Relaxed structures: Fd-3m YNi2(111) on Fddd TiSi2(010)

1 cell of YNi2(111) on 1 of TiSi2(010), with [1-10] along [100]; the film is strained by −2.2% and −4.9% in the plane and +2.9% along its normal. The learned potential PET-MAD placed the film on the substrate, for up to three pairs of terminations. DFT then relaxed up to 6 Å on each side of the interface, with the rest of the substrate held and the rest of the film rigid, and the same atoms of each slab alone.

The interface (12 Ni, 12 Si, 6 Ti and 6 Y atoms), relaxed in r2SCAN+rVV10:
36
Lattice="4.7772 0 0 2.3886 4.2541 0 0 0 38.4" pbc="T T F"
Si 3.573 2.115 7.338
Ti 2.394 4.252 7.872
Si 5.971 2.13 8.614
Si 2.391 0 9.017
Ti 3.581 2.128 9.945
Si 4.777 0.001 10.628
Si 5.968 2.126 11.185
Ti 2.389 0.001 11.918
Si 3.583 2.127 12.643
Si 0 0 13.264
Ti 5.968 2.13 14.028
Si 2.389 0.005 14.636
Si 3.58 2.124 15.33
Ti 2.388 4.253 16.115
Si 1.203 2.122 16.868
Si 4.783 4.223 17.075
Ti 3.58 2.087 18.145
Si 1.139 0.688 19.012
Y 5.969 3.498 19.46
Ni 2.381 1.392 20.911
Ni 4.751 1.393 20.92
Ni 3.566 3.509 20.915
Y 5.947 3.524 22.52
Ni 1.171 0.675 23.025
Y 3.557 2.082 23.587
Ni 5.947 2.085 25.135
Ni 4.749 4.215 25.138
Ni 7.138 4.211 25.139
Y 3.556 2.085 26.693
Ni 5.945 3.497 27.198
Y 1.167 0.647 27.854
Ni 3.556 0.633 29.297
Ni 2.349 2.781 29.288
Ni 4.761 2.782 29.287
Y 1.169 0.626 31.121
Ni 3.56 2.069 31.159

The strained slab of Fd-3m YNi2(111) alone (12 Ni and 6 Y atoms), relaxed in r2SCAN+rVV10:
18
Lattice="4.7772 0 0 2.3886 4.2541 0 0 0 25.6" pbc="T T F"
Y 5.958 3.537 6.902
Ni 2.389 1.418 8.478
Ni 4.765 1.415 8.467
Ni 3.576 3.533 8.462
Y 5.961 3.539 9.982
Ni 1.18 0.692 10.544
Y 3.57 2.1 11.129
Ni 1.185 2.102 12.656
Ni 2.376 4.228 12.66
Ni 4.765 4.232 12.66
Y 3.571 2.102 14.215
Ni 5.96 3.514 14.72
Y 1.183 0.664 15.375
Ni 3.571 0.65 16.818
Ni 2.364 2.798 16.81
Ni 4.776 2.799 16.808
Y 1.184 0.643 18.643
Ni 3.575 2.086 18.681

The interface (12 Ni, 12 Si, 6 Ti and 6 Y atoms), relaxed in r2SCAN+rVV10:
36
Lattice="4.7772 0 0 2.3886 4.2541 0 0 0 38.4" pbc="T T F"
Si 3.573 2.115 6.885
Ti 2.394 4.252 7.419
Si 5.971 2.13 8.161
Si 2.391 0 8.564
Ti 3.581 2.128 9.492
Si 4.777 0.001 10.175
Si 5.968 2.126 10.732
Ti 2.389 0.001 11.466
Si 3.583 2.127 12.19
Si 0 0 12.811
Ti 5.968 2.129 13.566
Si 2.395 0.007 14.217
Si 3.589 2.14 14.827
Ti 0.008 0.009 15.664
Si 5.957 2.151 16.412
Si 4.823 4.234 16.727
Ti 3.543 2.152 17.56
Si 0.907 0.677 18.461
Y 5.777 3.485 19.644
Ni 3.425 2.023 19.837
Ni 2.183 1.287 21.694
Ni 4.615 1.287 21.703
Ni 3.399 3.453 21.687
Y 5.787 3.425 23.061
Ni 1.01 0.572 23.772
Y 3.399 1.986 24.289
Ni 5.79 1.982 25.855
Ni 4.593 4.112 25.858
Ni 6.981 4.108 25.859
Y 3.4 1.984 27.388
Ni 5.789 3.392 27.935
Y 1.012 0.547 28.522
Ni 3.401 0.539 30.038
Ni 2.205 2.671 30.042
Ni 4.589 2.672 30.042
Y 1.014 0.561 31.603

The strained slab of Fd-3m YNi2(111) alone (12 Ni and 6 Y atoms), relaxed in r2SCAN+rVV10:
18
Lattice="4.7772 0 0 2.3886 4.2541 0 0 0 25.6" pbc="T T F"
Ni 3.415 2.019 6.899
Y 5.798 3.457 6.932
Ni 2.214 1.299 8.772
Ni 4.617 1.301 8.773
Ni 3.416 3.441 8.761
Y 5.805 3.428 10.205
Ni 1.023 0.579 10.849
Y 3.413 1.99 11.388
Ni 5.805 1.991 12.937
Ni 4.608 4.121 12.94
Ni 6.996 4.118 12.941
Y 3.415 1.993 14.47
Ni 5.804 3.401 15.017
Y 1.027 0.556 15.605
Ni 3.415 0.548 17.12
Ni 2.22 2.681 17.125
Ni 4.604 2.681 17.124
Y 1.029 0.571 18.685

The interface (12 Ni, 12 Si, 6 Ti and 6 Y atoms), relaxed in r2SCAN+rVV10:
36
Lattice="4.7772 0 0 2.3886 4.2541 0 0 0 38.4" pbc="T T F"
Si 3.573 2.115 7.255
Ti 2.394 4.252 7.789
Si 5.971 2.13 8.53
Si 2.391 0 8.934
Ti 3.581 2.128 9.862
Si 4.777 0.001 10.545
Si 5.968 2.126 11.102
Ti 2.389 0.001 11.835
Si 3.583 2.127 12.56
Si 0 0 13.181
Ti 5.968 2.134 13.929
Si 2.384 0.009 14.56
Si 3.587 2.133 15.223
Ti 0.016 0.013 16.057
Si 5.976 2.15 16.783
Si 4.82 4.221 17.041
Ti 3.545 2.117 17.947
Si 0.954 0.673 18.747
Y 5.845 3.479 19.655
Ni 1.074 0.579 20.947
Y 3.463 2.026 21.436
Ni 5.863 2.029 22.958
Ni 4.675 4.149 22.967
Ni 7.049 4.146 22.97
Y 3.484 2.03 24.513
Ni 5.869 3.433 25.067
Y 1.096 0.592 25.627
Ni 3.487 0.589 27.171
Ni 2.287 2.727 27.172
Ni 4.686 2.725 27.172
Y 1.099 0.592 28.732
Ni 3.487 2.008 29.213
Y 5.876 3.412 30.076
Ni 2.291 1.281 31.225
Ni 4.683 1.281 31.226
Ni 3.486 3.413 31.24

The strained slab of Fd-3m YNi2(111) alone (12 Ni and 6 Y atoms), relaxed in r2SCAN+rVV10:
18
Lattice="4.7772 0 0 2.3886 4.2541 0 0 0 25.6" pbc="T T F"
Y 5.887 3.559 7.103
Ni 1.108 0.681 8.052
Y 3.493 2.102 8.601
Ni 5.889 2.118 10.094
Ni 4.711 4.215 10.088
Ni 7.069 4.216 10.086
Y 3.502 2.099 11.661
Ni 5.89 3.507 12.235
Y 1.112 0.659 12.759
Ni 3.502 0.651 14.324
Ni 2.302 2.79 14.325
Ni 4.701 2.788 14.326
Y 1.113 0.655 15.885
Ni 3.502 2.071 16.366
Y 5.891 3.475 17.229
Ni 2.305 1.344 18.378
Ni 4.698 1.344 18.379
Ni 3.501 3.476 18.393
